Relaxed structures: P6/mmm NbAu2(10-10) on P42/mmc PtS(112)

6 cells of NbAu2(10-10) on 2 of PtS(112), with [1-219] along [20-1]; the film is strained by +4.4% and −3.0% in the plane and −0.1% along its normal. The learned potential PET-MAD placed the film on the substrate, for up to three pairs of terminations. DFT then relaxed up to 6 Å on each side of the interface, with the rest of the substrate held and the rest of the film rigid, and the same atoms of each slab alone.

The strained slab of P6/mmm NbAu2(10-10) alone (36 Au and 18 Nb atoms), relaxed in r2SCAN+rVV10:
54
Lattice="4.9164 7.8512 0 -4.9164 7.8512 0 0 0 24" pbc="T T F"
Nb -1.093 4.966 6.774
Nb 1.365 6.274 6.774
Nb 3.823 7.583 6.774
Nb -3.552 8.891 6.774
Nb -1.093 10.2 6.774
Nb 1.365 11.508 6.774
Au -1.094 2.349 7.641
Au 1.365 3.657 7.641
Au -3.552 6.274 7.641
Au -1.094 7.583 7.641
Au 1.365 8.891 7.641
Au -1.094 12.817 7.641
Au 0.135 0.386 9.211
Au -2.323 4.312 9.211
Au 0.135 5.62 9.211
Au 2.594 6.929 9.211
Au -2.323 9.546 9.211
Au 0.136 10.854 9.211
Nb 0.135 3.003 10.498
Nb 2.593 4.311 10.498
Nb -2.323 6.929 10.498
Nb 0.135 8.237 10.498
Nb 2.593 9.546 10.498
Nb 0.135 13.471 10.498
Au 0.137 0.387 11.881
Au -2.321 4.312 11.881
Au 0.137 5.621 11.881
Au 2.596 6.929 11.881
Au -2.321 9.546 11.881
Au 0.137 10.855 11.881
Au -1.095 2.346 13.166
Au 1.363 3.655 13.166
Au -3.553 6.272 13.166
Au -1.095 7.58 13.166
Au 1.363 8.889 13.166
Au -1.095 12.815 13.166
Nb -1.084 4.965 14.554
Nb 1.374 6.274 14.554
Nb 3.832 7.582 14.554
Nb -3.543 8.891 14.554
Nb -1.084 10.199 14.554
Nb 1.374 11.508 14.554
Au -1.085 2.345 15.834
Au 1.373 3.653 15.834
Au -3.544 6.27 15.834
Au -1.085 7.579 15.834
Au 1.373 8.887 15.834
Au -1.085 12.813 15.834
Au 0.152 0.388 17.195
Au -2.306 4.314 17.195
Au 0.153 5.622 17.195
Au 2.611 6.931 17.195
Au -2.306 9.548 17.195
Au 0.152 10.856 17.195
